Relaxed structures from a DFT study of Zr on Rh's site at the 1/2⟨110⟩ edge dislocation in Rh (Fm-3m)

They can include metastable forms and reference structures, such as a clean host or a free molecule. Learned potentials proposed many of the starting structures, and made any amorphous part.

The defect in the dipole's cell (Rh743Zr), relaxed in PBEsol with the first 504 atoms held:
744
Lattice="41.6992 0 0 0.0692 26.1953 2.3156 0 0 9.2623" pbc="T T T"
Rh 36.153 1.019 0.745
Rh 38.925 1.153 0.724
Rh 0.006 1.285 0.7
Rh 11.214 1.309 0.691
Rh 2.791 1.379 0.671
Rh 5.601 1.407 0.656
Rh 8.422 1.389 0.664
Rh 22.491 7.32 0.716
Rh 25.157 7.276 0.715
Rh 27.825 7.275 0.715
Rh 30.493 7.317 0.715
Rh 19.832 7.403 0.717
Rh 33.156 7.396 0.716
Rh 17.188 7.516 0.725
Rh 35.806 7.503 0.72
Rh 38.43 7.634 0.739
Rh 33.389 0.894 0.767
Rh 14.578 7.658 0.751
Rh 12.017 7.824 0.811
Rh 41.007 7.792 0.788
Rh 1.848 7.905 0.868
Rh 4.384 7.889 0.949
Rh 9.481 7.899 0.9
Rh 6.939 7.875 0.963
Rh 7.033 3.547 1.344
Rh 12.718 3.399 1.441
Rh 1.308 3.503 1.411
Rh 9.903 3.521 1.391
Rh 4.162 3.551 1.354
Rh 29.216 2.93 1.529
Rh 31.953 3.004 1.519
Rh 34.696 3.109 1.502
Rh 37.447 3.234 1.481
Rh 15.493 3.253 1.474
Rh 40.213 3.371 1.452
Rh 21.224 9.548 1.485
Rh 23.859 9.484 1.477
Rh 26.498 9.463 1.474
Rh 29.138 9.481 1.477
Rh 31.776 9.541 1.483
Rh 18.597 9.649 1.496
Rh 34.407 9.638 1.492
Rh 15.987 9.783 1.515
Rh 37.022 9.764 1.509
Rh 13.395 9.936 1.548
Rh 39.62 9.91 1.537
Rh 34.248 16.243 1.51
Rh 36.844 16.389 1.54
Rh 0.509 10.043 1.577
Rh 3.093 10.103 1.615
Rh 5.663 10.103 1.632
Rh 8.229 10.099 1.623
Rh 10.809 10.058 1.59
Rh 39.457 16.518 1.558
Rh 0.388 16.619 1.567
Rh 10.941 16.633 1.568
Rh 3.026 16.684 1.574
Rh 5.665 16.708 1.577
Rh 8.304 16.691 1.575
Rh 5.607 5.671 1.94
Rh 2.731 5.662 2.002
Rh 8.459 5.662 1.965
Rh 11.401 5.601 2.108
Rh 16.992 5.339 2.244
Rh 35.967 5.327 2.25
Rh 14.24 5.472 2.208
Rh 38.702 5.452 2.223
Rh 41.498 5.583 2.156
Rh 30.432 11.698 2.241
Rh 7.062 25.436 2.25
Rh 22.426 5.138 2.272
Rh 25.132 5.09 2.277
Rh 27.836 5.09 2.277
Rh 30.541 5.136 2.273
Rh 19.714 5.225 2.262
Rh 33.25 5.219 2.264
Rh 33.052 11.78 2.257
Rh 35.662 11.901 2.276
Rh 38.263 12.043 2.299
Rh 14.754 12.065 2.305
Rh 12.157 12.201 2.336
Rh 40.862 12.181 2.328
Rh 32.866 18.359 2.256
Rh 35.438 18.519 2.309
Rh 38.056 18.652 2.33
Rh 1.667 18.846 2.336
Rh 40.704 18.763 2.335
Rh 4.334 18.893 2.336
Rh 7.002 18.897 2.336
Rh 9.669 18.858 2.336
Rh 34.92 25 2.33
Rh 37.693 25.135 2.309
Rh 12.598 25.284 2.283
Rh 40.458 25.262 2.287
Rh 1.52 25.368 2.266
Rh 4.286 25.429 2.251
Rh 9.834 25.385 2.261
Rh 1.765 12.274 2.36
Rh 4.365 12.309 2.383
Rh 6.959 12.308 2.386
Rh 9.555 12.281 2.368
Rh 32.139 24.871 2.355
Rh 37.538 1.086 3.05
Rh 12.607 1.247 3.021
Rh 40.314 1.221 3.028
Rh 1.398 1.339 3
Rh 4.191 1.401 2.976
Rh 7.014 1.404 2.972
Rh 9.82 1.358 2.991
Rh 23.824 7.293 3.031
Rh 26.491 7.27 3.03
Rh 29.16 7.291 3.031
Rh 21.16 7.357 3.032
Rh 31.826 7.352 3.031
Rh 34.484 7.447 3.033
Rh 18.507 7.456 3.035
Rh 15.878 7.583 3.05
Rh 37.122 7.566 3.042
Rh 31.704 13.924 3.019
Rh 34.305 14.039 3.05
Rh 32.009 0.839 3.093
Rh 34.77 0.955 3.071
Rh 13.291 7.742 3.093
Rh 39.725 7.71 3.074
Rh 0.58 7.864 3.14
Rh 36.904 14.182 3.078
Rh 39.507 14.319 3.099
Rh 0.423 14.427 3.116
Rh 10.9 14.44 3.12
Rh 3.044 14.491 3.131
Rh 5.663 14.512 3.139
Rh 8.281 14.496 3.134
Rh 36.52 20.767 3.131
Rh 39.245 20.887 3.111
Rh 0.26 20.987 3.099
Rh 11.084 21.003 3.098
Rh 2.967 21.057 3.092
Rh 5.671 21.086 3.089
Rh 8.376 21.067 3.091
Rh 3.115 7.908 3.229
Rh 10.748 7.88 3.169
Rh 33.753 20.635 3.176
Rh 5.66 7.875 3.282
Rh 8.213 7.888 3.255
Rh 2.727 3.541 3.696
Rh 5.598 3.55 3.658
Rh 8.47 3.543 3.677
Rh 11.318 3.47 3.736
Rh 30.584 2.962 3.841
Rh 33.324 3.054 3.827
Rh 36.07 3.17 3.808
Rh 14.108 3.325 3.774
Rh 38.828 3.302 3.783
Rh 41.604 3.441 3.75
Rh 22.541 9.511 3.796
Rh 25.179 9.468 3.791
Rh 27.818 9.467 3.79
Rh 30.457 9.506 3.795
Rh 19.909 9.594 3.805
Rh 33.093 9.586 3.803
Rh 17.29 9.713 3.82
Rh 35.717 9.698 3.815
Rh 38.323 9.835 3.837
Rh 14.689 9.859 3.846
Rh 32.954 16.171 3.806
Rh 35.545 16.317 3.842
Rh 1.567 23.199 3.843
Rh 9.782 23.215 3.841
Rh 4.304 23.256 3.836
Rh 7.043 23.263 3.835
Rh 12.102 10.006 3.884
Rh 40.914 9.983 3.872
Rh 1.802 10.084 3.913
Rh 4.38 10.106 3.942
Rh 6.945 10.101 3.946
Rh 9.517 10.087 3.924
Rh 38.149 16.457 3.866
Rh 12.256 16.589 3.879
Rh 40.77 16.573 3.879
Rh 1.706 16.656 3.886
Rh 4.346 16.701 3.892
Rh 6.985 16.704 3.892
Rh 9.623 16.667 3.887
Rh 35.018 22.852 3.903
Rh 37.778 22.985 3.877
Rh 40.526 23.104 3.858
Rh 9.921 5.642 4.338
Rh 4.181 5.672 4.271
Rh 7.027 5.668 4.258
Rh 1.252 5.631 4.398
Rh 15.623 5.404 4.545
Rh 12.839 5.542 4.488
Rh 40.089 5.519 4.515
Rh 23.779 5.109 4.591
Rh 26.484 5.084 4.593
Rh 29.188 5.107 4.591
Rh 21.071 5.178 4.583
Rh 31.895 5.173 4.585
Rh 18.355 5.279 4.57
Rh 34.607 5.27 4.573
Rh 37.33 5.388 4.554
Rh 29.122 11.675 4.55
Rh 31.743 11.733 4.564
Rh 34.359 11.836 4.581
Rh 36.964 11.971 4.602
Rh 13.456 12.138 4.636
Rh 39.562 12.115 4.629
Rh 34.145 18.441 4.602
Rh 36.742 18.589 4.638
Rh 39.378 18.711 4.65
Rh 36.308 25.068 4.635
Rh 39.076 25.2 4.614
Rh 0.14 25.319 4.592
Rh 11.216 25.34 4.587
Rh 2.901 25.405 4.573
Rh 5.673 25.44 4.565
Rh 8.449 25.417 4.569
Rh 0.464 12.235 4.659
Rh 10.856 12.248 4.668
Rh 3.066 12.298 4.689
Rh 5.662 12.311 4.703
Rh 8.256 12.3 4.695
Rh 0.334 18.808 4.651
Rh 11.001 18.823 4.651
Rh 3 18.874 4.652
Rh 5.669 18.9 4.652
Rh 8.336 18.883 4.652
Rh 33.53 24.933 4.658
Rh 0.006 1.285 5.331
Rh 11.214 1.309 5.322
Rh 2.791 1.379 5.302
Rh 5.601 1.407 5.287
Rh 8.422 1.389 5.295
Rh 22.491 7.32 5.347
Rh 25.157 7.276 5.346
Rh 27.825 7.275 5.346
Rh 30.493 7.317 5.347
Rh 19.832 7.403 5.348
Rh 33.156 7.396 5.347
Rh 33.389 0.894 5.398
Rh 36.153 1.019 5.376
Rh 38.925 1.153 5.355
Rh 17.188 7.516 5.356
Rh 35.806 7.503 5.351
Rh 38.43 7.634 5.37
Rh 14.578 7.658 5.382
Rh 12.017 7.824 5.443
Rh 41.007 7.792 5.419
Rh 33.005 13.975 5.351
Rh 35.604 14.11 5.38
Rh 38.204 14.253 5.405
Rh 12.208 14.394 5.427
Rh 40.813 14.378 5.423
Rh 1.733 14.465 5.44
Rh 9.59 14.474 5.443
Rh 37.885 20.829 5.435
Rh 40.603 20.94 5.42
Rh 1.614 21.026 5.41
Rh 9.729 21.04 5.409
Rh 4.32 21.077 5.406
Rh 7.023 21.083 5.405
Rh 1.848 7.905 5.5
Rh 9.481 7.899 5.531
Rh 4.354 14.506 5.452
Rh 6.972 14.509 5.454
Rh 35.145 20.702 5.464
Rh 4.384 7.889 5.58
Rh 6.939 7.875 5.594
Rh 1.308 3.503 6.042
Rh 7.033 3.547 5.975
Rh 9.903 3.521 6.022
Rh 4.162 3.551 5.985
Rh 34.696 3.109 6.133
Rh 37.447 3.234 6.112
Rh 15.493 3.252 6.105
Rh 12.718 3.399 6.072
Rh 40.213 3.371 6.083
Rh 21.224 9.548 6.116
Rh 23.859 9.484 6.108
Rh 26.498 9.463 6.105
Rh 29.138 9.481 6.108
Rh 31.776 9.541 6.114
Rh 18.597 9.649 6.127
Rh 34.407 9.638 6.123
Rh 15.987 9.783 6.147
Rh 37.022 9.764 6.14
Rh 34.248 16.243 6.141
Rh 5.673 23.266 6.15
Rh 29.216 2.93 6.161
Rh 31.953 3.004 6.15
Rh 13.395 9.936 6.179
Rh 39.62 9.91 6.169
Rh 0.509 10.043 6.208
Rh 3.093 10.103 6.246
Rh 10.809 10.058 6.221
Rh 36.844 16.389 6.171
Rh 39.457 16.518 6.189
Rh 0.388 16.619 6.198
Rh 10.941 16.633 6.199
Rh 3.026 16.684 6.205
Rh 5.665 16.708 6.208
Rh 8.304 16.691 6.206
Rh 33.633 22.782 6.235
Rh 36.4 22.92 6.205
Rh 39.153 23.047 6.183
Rh 0.198 23.155 6.166
Rh 2.935 23.233 6.154
Rh 8.413 23.245 6.153
Rh 11.152 23.174 6.163
Rh 5.663 10.103 6.263
Rh 8.229 10.099 6.254
Rh 2.731 5.662 6.633
Rh 5.607 5.671 6.571
Rh 8.459 5.662 6.597
Rh 11.401 5.601 6.739
Rh 14.24 5.472 6.839
Rh 41.498 5.583 6.787
Rh 22.426 5.138 6.903
Rh 25.132 5.09 6.908
Rh 27.836 5.09 6.908
Rh 30.541 5.136 6.904
Rh 19.714 5.225 6.893
Rh 33.25 5.219 6.895
Rh 16.992 5.339 6.875
Rh 35.967 5.327 6.881
Rh 38.702 5.452 6.854
Rh 30.432 11.698 6.872
Rh 33.052 11.78 6.888
Rh 35.662 11.901 6.907
Rh 38.263 12.043 6.93
Rh 14.754 12.065 6.936
Rh 32.866 18.359 6.887
Rh 35.438 18.519 6.94
Rh 37.693 25.135 6.94
Rh 12.598 25.284 6.914
Rh 40.458 25.262 6.919
Rh 1.52 25.368 6.897
Rh 4.286 25.429 6.883
Rh 7.062 25.436 6.881
Rh 9.834 25.385 6.892
Rh 12.157 12.201 6.967
Rh 40.862 12.181 6.959
Rh 1.765 12.274 6.991
Rh 4.365 12.309 7.014
Rh 6.959 12.308 7.017
Rh 9.555 12.281 6.999
Rh 38.056 18.652 6.961
Rh 1.667 18.846 6.967
Rh 40.704 18.763 6.967
Rh 4.334 18.893 6.967
Rh 7.002 18.897 6.967
Rh 9.669 18.858 6.967
Rh 32.139 24.871 6.986
Rh 34.92 25 6.961
Rh 1.398 1.339 7.631
Rh 4.191 1.401 7.607
Rh 7.014 1.404 7.603
Rh 9.82 1.358 7.622
Rh 31.704 13.924 7.65
Rh 32.009 0.839 7.724
Rh 34.77 0.955 7.702
Rh 37.538 1.086 7.681
Rh 12.607 1.247 7.652
Rh 40.314 1.221 7.659
Rh 23.824 7.293 7.662
Rh 26.491 7.27 7.661
Rh 29.16 7.291 7.662
Rh 21.16 7.357 7.663
Rh 31.826 7.352 7.662
Rh 34.484 7.447 7.663
Rh 18.507 7.456 7.666
Rh 15.878 7.583 7.681
Rh 37.122 7.566 7.673
Rh 13.291 7.742 7.723
Rh 39.725 7.71 7.705
Rh 34.305 14.039 7.682
Rh 36.904 14.182 7.709
Rh 39.507 14.319 7.73
Rh 0.423 14.427 7.747
Rh 39.245 20.887 7.742
Rh 0.26 20.987 7.73
Rh 11.084 21.003 7.729
Rh 2.967 21.057 7.723
Rh 5.671 21.086 7.721
Rh 8.376 21.067 7.722
Rh 0.58 7.864 7.771
Rh 10.748 7.88 7.8
Rh 10.9 14.44 7.751
Rh 3.044 14.491 7.762
Rh 5.663 14.512 7.77
Rh 8.281 14.496 7.765
Rh 33.753 20.635 7.808
Rh 36.52 20.767 7.763
Rh 3.115 7.909 7.86
Rh 5.66 7.875 7.913
Rh 8.213 7.888 7.885
Rh 2.727 3.541 8.327
Rh 5.598 3.55 8.288
Rh 8.47 3.543 8.308
Rh 36.07 3.17 8.439
Rh 14.108 3.325 8.405
Rh 38.828 3.302 8.414
Rh 41.604 3.441 8.381
Rh 11.318 3.469 8.366
Rh 22.541 9.511 8.427
Rh 25.179 9.468 8.421
Rh 27.818 9.467 8.421
Rh 30.457 9.506 8.426
Rh 19.909 9.594 8.436
Rh 33.093 9.586 8.434
Rh 35.717 9.698 8.446
Rh 32.954 16.171 8.437
Rh 30.584 2.962 8.472
Rh 33.324 3.054 8.457
Rh 17.29 9.713 8.451
Rh 38.323 9.835 8.468
Rh 14.689 9.859 8.477
Rh 12.102 10.006 8.515
Rh 40.914 9.983 8.503
Rh 1.802 10.084 8.544
Rh 35.545 16.317 8.473
Rh 38.149 16.457 8.497
Rh 12.256 16.589 8.51
Rh 40.77 16.573 8.51
Rh 1.706 16.656 8.517
Rh 4.346 16.701 8.523
Rh 6.985 16.704 8.523
Rh 9.623 16.667 8.518
Rh 35.018 22.852 8.534
Rh 37.778 22.985 8.508
Rh 40.526 23.104 8.489
Rh 1.567 23.199 8.474
Rh 9.782 23.215 8.472
Rh 4.304 23.256 8.467
Rh 7.043 23.263 8.466
Rh 4.38 10.106 8.573
Rh 6.945 10.101 8.577
Rh 9.517 10.087 8.555
Rh 4.181 5.672 8.902
Rh 7.027 5.668 8.889
Rh 1.251 5.631 9.029
Rh 9.921 5.642 8.969
Rh 12.839 5.542 9.119
Rh 40.089 5.519 9.145
Rh 23.779 5.109 9.221
Rh 26.484 5.084 9.224
Rh 29.188 5.107 9.222
Rh 21.071 5.178 9.214
Rh 31.895 5.173 9.216
Rh 18.355 5.279 9.201
Rh 34.607 5.27 9.204
Rh 15.623 5.404 9.176
Rh 37.33 5.388 9.185
Rh 29.122 11.675 9.181
Rh 31.743 11.733 9.195
Rh 34.359 11.836 9.212
Rh 36.964 11.971 9.233
Rh 34.145 18.441 9.233
Rh 39.076 25.2 9.245
Rh 0.14 25.319 9.223
Rh 11.216 25.34 9.218
Rh 2.901 25.405 9.204
Rh 5.673 25.44 9.196
Rh 8.449 25.417 9.2
Rh 13.456 12.138 9.266
Rh 39.562 12.115 9.259
Rh 0.464 12.235 9.29
Rh 10.856 12.248 9.299
Rh 3.066 12.298 9.32
Rh 5.662 12.311 9.334
Rh 8.256 12.3 9.326
Rh 36.742 18.589 9.269
Rh 39.378 18.711 9.28
Rh 0.334 18.808 9.282
Rh 11.001 18.823 9.282
Rh 3 18.874 9.282
Rh 5.669 18.9 9.283
Rh 8.336 18.883 9.282
Rh 33.53 24.933 9.288
Rh 36.308 25.068 9.266
Rh 33.005 13.975 9.982
Rh 35.604 14.11 10.011
Rh 38.204 14.253 10.035
Rh 1.614 21.026 10.041
Rh 9.729 21.04 10.04
Rh 4.32 21.078 10.036
Rh 7.023 21.083 10.036
Rh 12.208 14.394 10.057
Rh 40.813 14.378 10.054
Rh 1.733 14.465 10.071
Rh 4.354 14.506 10.083
Rh 6.972 14.509 10.085
Rh 9.59 14.474 10.074
Rh 35.145 20.702 10.095
Rh 37.885 20.829 10.066
Rh 40.603 20.94 10.051
Rh 36.4 22.92 10.836
Rh 39.153 23.047 10.813
Rh 0.198 23.155 10.796
Rh 2.935 23.233 10.785
Rh 8.413 23.245 10.784
Rh 11.152 23.174 10.794
Rh 5.673 23.266 10.781
Rh 33.633 22.782 10.866
Rh 16.778 1.036 0.74
Rh 13.999 1.178 0.718
Rh 25.087 0.742 0.796
Rh 27.865 0.74 0.798
Rh 22.316 0.792 0.783
Rh 30.632 0.795 0.788
Rh 19.551 0.904 0.76
Rh 23.953 16.03 1.428
Rh 29.079 16.064 1.433
Rh 23.739 2.932 1.528
Rh 26.479 2.907 1.531
Rh 21 3.008 1.517
Rh 18.252 3.121 1.498
Rh 21.355 16.106 1.469
Rh 31.662 16.115 1.469
Rh 18.769 16.246 1.51
Rh 16.179 16.406 1.541
Rh 13.568 16.535 1.558
Rh 22.706 18.222 2.12
Rh 25.232 18.295 2.088
Rh 27.793 18.281 2.099
Rh 22.575 11.7 2.242
Rh 25.196 11.66 2.229
Rh 27.813 11.662 2.23
Rh 30.33 18.26 2.174
Rh 19.957 11.786 2.259
Rh 17.349 11.912 2.278
Rh 20.171 18.37 2.262
Rh 17.593 18.535 2.312
Rh 14.974 18.668 2.329
Rh 12.329 18.779 2.334
Rh 18.145 25.014 2.327
Rh 15.364 25.156 2.306
Rh 23.726 24.786 2.382
Rh 26.547 24.765 2.392
Rh 29.363 24.79 2.385
Rh 20.936 24.876 2.351
Rh 15.388 1.108 3.046
Rh 21.311 13.927 3.02
Rh 23.913 13.866 2.993
Rh 26.507 13.859 2.98
Rh 29.102 13.868 2.991
Rh 26.479 0.736 3.118
Rh 20.935 0.845 3.088
Rh 23.698 0.76 3.106
Rh 29.252 0.763 3.112
Rh 18.165 0.968 3.067
Rh 18.708 14.043 3.051
Rh 16.115 14.199 3.08
Rh 13.513 14.338 3.101
Rh 16.49 20.784 3.128
Rh 13.792 20.906 3.11
Rh 19.254 20.648 3.167
Zr 22.215 20.504 3.342
Rh 30.88 20.533 3.301
Rh 25.162 20.507 3.418
Rh 28.005 20.5 3.413
Rh 25.223 16.074 3.735
Rh 27.791 16.064 3.738
Rh 25.109 2.912 3.846
Rh 27.846 2.91 3.846
Rh 22.37 2.962 3.841
Rh 19.627 3.061 3.824
Rh 16.876 3.182 3.802
Rh 22.653 16.084 3.764
Rh 30.368 16.079 3.765
Rh 20.062 16.16 3.802
Rh 17.478 16.332 3.843
Rh 14.876 16.474 3.866
Rh 20.804 22.731 3.939
Rh 32.243 22.716 3.938
Rh 18.031 22.867 3.899
Rh 15.269 23.008 3.876
Rh 12.521 23.125 3.855
Rh 26.56 22.626 4.018
Rh 29.423 22.634 3.996
Rh 23.711 22.651 4.01
Rh 23.956 18.31 4.428
Rh 26.513 18.295 4.394
Rh 29.061 18.26 4.447
Rh 26.503 11.657 4.543
Rh 31.595 18.294 4.533
Rh 21.266 11.736 4.566
Rh 23.886 11.676 4.55
Rh 18.651 11.844 4.584
Rh 16.051 11.988 4.606
Rh 21.398 18.237 4.564
Rh 18.881 18.458 4.598
Rh 16.285 18.605 4.638
Rh 13.652 18.728 4.649
Rh 16.749 25.088 4.632
Rh 13.979 25.224 4.61
Rh 22.327 24.82 4.681
Rh 25.177 24.801 4.719
Rh 27.964 24.774 4.708
Rh 30.754 24.825 4.687
Rh 19.512 24.968 4.663
Rh 22.614 13.889 5.319
Rh 25.21 13.863 5.298
Rh 27.803 13.859 5.298
Rh 30.403 13.889 5.319
Rh 25.085 0.738 5.43
Rh 27.869 0.743 5.434
Rh 22.316 0.791 5.415
Rh 30.632 0.795 5.42
Rh 19.551 0.901 5.393
Rh 16.777 1.036 5.374
Rh 13.998 1.177 5.35
Rh 20.008 13.973 5.352
Rh 17.413 14.124 5.382
Rh 14.816 14.271 5.407
Rh 15.147 20.849 5.436
Rh 12.435 20.959 5.419
Rh 32.343 20.574 5.539
Rh 17.883 20.719 5.46
Rh 20.681 20.558 5.565
Rh 26.554 20.5 5.739
Rh 29.418 20.505 5.692
Rh 23.742 20.515 5.759
Rh 26.507 16.066 6.049
Rh 21 3.009 6.147
Rh 18.253 3.119 6.129
Rh 21.36 16.086 6.119
Rh 23.939 16.076 6.061
Rh 29.078 16.064 6.064
Rh 31.661 16.115 6.1
Rh 18.774 16.251 6.141
Rh 23.739 2.933 6.158
Rh 26.478 2.905 6.162
Rh 16.179 16.405 6.171
Rh 13.568 16.535 6.189
Rh 19.419 22.792 6.23
Rh 16.65 22.939 6.202
Rh 13.893 23.069 6.18
Rh 22.231 22.64 6.269
Rh 25.142 22.637 6.337
Rh 27.986 22.623 6.329
Rh 30.841 22.658 6.278
Rh 25.234 18.297 6.718
Rh 27.79 18.283 6.727
Rh 22.691 18.273 6.788
Rh 30.328 18.26 6.805
Rh 22.576 11.7 6.873
Rh 25.195 11.663 6.86
Rh 27.812 11.661 6.861
Rh 19.957 11.784 6.891
Rh 17.35 11.915 6.91
Rh 20.154 18.355 6.89
Rh 17.588 18.533 6.942
Rh 15.364 25.156 6.937
Rh 14.973 18.669 6.96
Rh 12.328 18.78 6.966
Rh 23.729 24.78 7.002
Rh 26.56 24.774 7.035
Rh 29.361 24.789 7.015
Rh 20.932 24.871 6.974
Rh 18.139 25.015 6.963
Rh 23.913 13.872 7.62
Rh 26.508 13.857 7.609
Rh 29.103 13.868 7.622
Rh 26.475 0.732 7.747
Rh 20.933 0.844 7.72
Rh 23.701 0.761 7.74
Rh 29.251 0.763 7.744
Rh 18.167 0.966 7.698
Rh 15.39 1.106 7.677
Rh 21.31 13.925 7.653
Rh 18.71 14.048 7.683
Rh 16.115 14.2 7.711
Rh 13.514 14.338 7.733
Rh 13.792 20.907 7.741
Rh 19.229 20.64 7.802
Rh 16.506 20.786 7.761
Rh 30.883 20.531 7.931
Rh 22.212 20.532 7.964
Rh 27.979 20.499 8.047
Rh 25.196 20.504 8.058
Rh 16.875 3.184 8.433
Rh 22.655 16.083 8.4
Rh 25.229 16.066 8.367
Rh 27.793 16.063 8.367
Rh 30.369 16.079 8.396
Rh 20.066 16.174 8.443
Rh 25.109 2.912 8.477
Rh 27.847 2.912 8.477
Rh 22.37 2.965 8.47
Rh 19.628 3.061 8.454
Rh 17.478 16.331 8.474
Rh 14.877 16.475 8.498
Rh 18.031 22.871 8.537
Rh 15.269 23.007 8.507
Rh 12.521 23.125 8.487
Rh 23.679 22.618 8.62
Rh 29.419 22.63 8.623
Rh 20.817 22.708 8.557
Rh 32.243 22.715 8.569
Rh 26.568 22.635 8.663
Rh 26.517 18.293 9.03
Rh 23.967 18.272 9.055
Rh 29.062 18.259 9.078
Rh 21.265 11.736 9.196
Rh 23.886 11.675 9.18
Rh 26.503 11.658 9.174
Rh 18.651 11.845 9.214
Rh 16.051 11.99 9.238
Rh 21.425 18.297 9.156
Rh 31.596 18.294 9.164
Rh 18.883 18.45 9.24
Rh 13.98 25.223 9.241
Rh 16.289 18.606 9.271
Rh 13.654 18.728 9.28
Rh 22.33 24.838 9.291
Rh 25.13 24.768 9.336
Rh 27.965 24.775 9.343
Rh 30.752 24.823 9.317
Rh 19.543 24.94 9.284
Rh 16.751 25.087 9.265
Rh 22.611 13.884 9.95
Rh 25.213 13.858 9.928
Rh 27.805 13.859 9.929
Rh 30.403 13.889 9.95
Rh 20.008 13.974 9.983
Rh 17.412 14.123 10.013
Rh 14.816 14.272 10.038
Rh 12.435 20.958 10.049
Rh 20.678 20.577 10.147
Rh 17.893 20.719 10.095
Rh 15.149 20.848 10.063
Rh 32.341 20.574 10.171
Rh 23.712 20.498 10.324
Rh 29.42 20.505 10.316
Rh 26.561 20.502 10.377
Rh 26.513 16.069 10.681
Rh 16.649 22.938 10.836
Rh 13.894 23.068 10.811
Rh 22.238 22.659 10.891
Rh 30.84 22.659 10.908
Rh 19.438 22.789 10.869
Rh 25.102 22.619 10.969
Rh 27.995 22.623 10.967
